Relaxed point defects in ZrNi15Sn4 (P4/mmm)

Each is one defect in a periodic cell, named by the atoms that it adds and removes. Nearby atoms may have rearranged, and its site needn't be the most stable one. Unless it was free, the lattice is the bulk crystal's, which may come from another functional.

One Ni vacancy (Ni74Sn20Zr5), relaxed in r2SCAN:
99
Lattice="7.3993 -3.6996 0 3.6996 7.3993 0 18.4981 11.0989 18.4006" pbc="T T T"
Zr 3.701 -0.001 -0.001
Zr 7.397 0.001 -0.001
Ni 1.85 1.85 0.032
Zr 3.7 3.702 -0.001
Zr 7.399 3.699 0.014
Zr 3.699 7.398 -0.001
Ni 9.251 0.039 1.835
Ni 3.737 1.849 1.834
Ni 11.061 5.551 1.834
Ni 5.548 7.362 1.835
Ni 5.549 0.001 1.87
Ni 7.394 1.841 1.867
Ni 11.099 1.85 1.869
Ni 5.54 3.705 1.867
Ni 9.258 3.695 1.867
Ni 7.404 5.559 1.867
Sn 11.046 -0.059 3.695
Ni 5.546 1.834 3.699
Ni 9.266 1.847 3.699
Sn 7.399 3.7 3.692
Sn 11.152 3.758 3.695
Ni 5.533 5.553 3.699
Ni 9.253 5.566 3.699
Sn 11.158 7.347 3.696
Sn 7.341 7.452 3.695
Ni 12.941 0.001 5.508
Ni 11.099 1.85 5.506
Ni 9.257 3.699 5.508
Ni 12.946 3.683 5.541
Ni 14.816 5.547 5.541
Ni 7.401 5.557 5.508
Ni 11.083 5.552 5.541
Ni 9.249 7.399 5.506
Ni 12.952 7.416 5.541
Ni 11.098 9.241 5.508
Ni 12.949 5.549 7.338
Ni 12.949 1.837 7.361
Sn 11.096 3.697 7.368
Sn 14.802 3.696 7.367
Ni 9.237 5.55 7.361
Ni 16.661 5.549 7.36
Sn 11.097 7.402 7.367
Sn 14.802 7.402 7.368
Ni 12.949 9.262 7.361
Sn 11.099 11.099 7.353
Ni 12.948 3.7 9.196
Ni 16.648 3.7 9.2
Ni 14.798 5.549 9.196
Ni 11.1 5.55 9.196
Ni 12.949 7.399 9.196
Ni 16.651 7.393 9.202
Ni 14.798 9.249 9.2
Ni 18.493 9.246 9.202
Ni 11.104 9.252 9.201
Ni 12.946 11.105 9.202
Sn 18.499 3.7 11.033
Ni 16.648 5.547 11.043
Sn 14.799 7.398 11.033
Sn 18.498 7.399 11.036
Ni 12.95 9.249 11.043
Ni 16.646 9.248 11.043
Ni 20.347 9.251 11.043
Sn 14.798 11.1 11.033
Sn 18.497 11.099 11.033
Ni 16.648 12.949 11.039
Ni 18.498 5.549 12.878
Ni 16.648 7.398 12.878
Ni 20.348 7.4 12.877
Ni 14.798 9.248 12.877
Ni 18.497 9.25 12.877
Ni 22.198 9.25 12.876
Ni 16.648 11.099 12.876
Ni 20.348 11.099 12.878
Ni 18.498 12.949 12.877
Ni 16.648 14.798 12.876
Sn 18.499 7.399 14.707
Sn 22.198 7.399 14.704
Ni 16.648 9.248 14.701
Ni 20.348 9.249 14.701
Ni 24.048 9.249 14.701
Sn 18.497 11.099 14.707
Sn 22.198 11.098 14.707
Ni 20.348 12.948 14.703
Ni 24.047 12.948 14.701
Sn 18.498 14.799 14.707
Ni 24.045 7.399 16.546
Ni 18.498 9.249 16.545
Ni 22.197 9.246 16.547
Ni 20.348 11.099 16.548
Ni 24.048 11.098 16.545
Ni 18.499 12.948 16.548
Ni 22.197 12.949 16.548
Ni 25.898 12.951 16.546
Ni 20.348 14.797 16.548
Ni 24.05 14.798 16.546
Ni 24.039 9.248 18.393
Ni 24.056 12.95 18.393
Ni 27.746 12.957 18.393
Ni 24.049 16.64 18.393

One Zr vacancy (Ni75Sn20Zr4, net moment 4.2 μB), relaxed in r2SCAN:
99
Lattice="7.3993 -3.6996 0 3.6996 7.3993 0 18.4981 11.0989 18.4006" pbc="T T T"
Ni 5.647 -1.931 0
Zr 3.738 -0.039 0
Zr 7.438 0.038 0
Ni 1.769 1.752 0
Ni 5.549 1.85 0
Ni 9.33 1.947 0
Zr 3.661 3.661 0
Zr 7.361 3.738 0
Ni 5.452 5.631 0
Ni 5.565 -0.01 1.841
Ni 9.249 0 1.847
Ni 3.689 1.834 1.84
Ni 7.409 1.865 1.84
Ni 11.09 1.928 1.759
Ni 5.534 3.711 1.841
Ni 9.327 3.708 1.76
Ni 7.399 5.549 1.847
Ni 11.108 5.471 1.759
Ni 5.472 7.39 1.76
Sn 11.097 0.027 3.651
Ni 5.55 1.85 3.679
Ni 9.252 1.855 3.675
Sn 7.427 3.701 3.651
Sn 11.099 3.699 3.684
Ni 9.254 5.547 3.675
Ni 12.946 5.544 3.675
Ni 5.545 5.552 3.675
Sn 7.372 7.397 3.651
Sn 11.101 7.372 3.651
Ni 12.95 -0.003 5.495
Ni 11.1 1.847 5.512
Ni 9.247 3.699 5.512
Ni 12.951 3.7 5.512
Ni 7.399 5.55 5.5
Ni 11.099 5.552 5.512
Ni 14.802 5.551 5.495
Ni 9.247 7.402 5.495
Ni 12.949 7.399 5.5
Ni 11.096 9.248 5.495
Ni 16.649 5.549 7.349
Ni 12.949 5.55 7.35
Ni 12.949 9.249 7.349
Ni 12.949 1.85 7.35
Sn 11.099 3.7 7.361
Sn 14.803 3.701 7.353
Ni 9.249 5.549 7.35
Sn 11.098 7.403 7.352
Sn 14.801 7.395 7.352
Sn 11.095 11.097 7.352
Ni 12.949 3.7 9.2
Ni 16.651 3.699 9.201
Ni 11.1 5.551 9.201
Ni 14.799 5.551 9.201
Ni 12.949 7.399 9.198
Ni 16.648 7.4 9.202
Ni 11.099 9.249 9.2
Ni 14.798 9.248 9.2
Ni 18.497 9.247 9.199
Ni 12.946 11.1 9.2
Sn 18.502 3.702 11.049
Sn 14.796 7.403 11.049
Sn 18.499 7.396 11.049
Sn 14.794 11.097 11.047
Sn 18.498 11.098 11.04
Ni 16.648 5.55 11.051
Ni 12.948 9.249 11.052
Ni 16.648 9.248 11.051
Ni 20.348 9.249 11.05
Ni 16.648 12.948 11.05
Ni 18.501 5.551 12.905
Ni 16.648 7.399 12.9
Ni 20.35 7.396 12.905
Ni 14.795 9.248 12.905
Ni 18.498 9.247 12.889
Ni 22.198 9.249 12.9
Ni 16.646 11.098 12.888
Ni 20.35 11.099 12.889
Ni 18.497 12.951 12.889
Ni 16.647 14.802 12.906
Sn 18.496 7.426 14.749
Sn 22.225 7.401 14.749
Ni 24.052 9.246 14.726
Ni 16.651 9.254 14.726
Ni 20.343 9.252 14.726
Sn 18.498 11.099 14.717
Sn 22.17 11.097 14.749
Ni 20.345 12.944 14.726
Ni 24.047 12.948 14.721
Sn 18.5 14.772 14.749
Ni 24.125 7.408 16.64
Ni 22.198 9.249 16.554
Ni 18.489 9.327 16.641
Ni 20.27 11.09 16.641
Ni 24.063 11.088 16.56
Ni 18.507 12.87 16.641
Ni 22.188 12.933 16.56
Ni 25.908 12.964 16.56
Ni 20.348 14.798 16.553
Ni 24.032 14.809 16.56
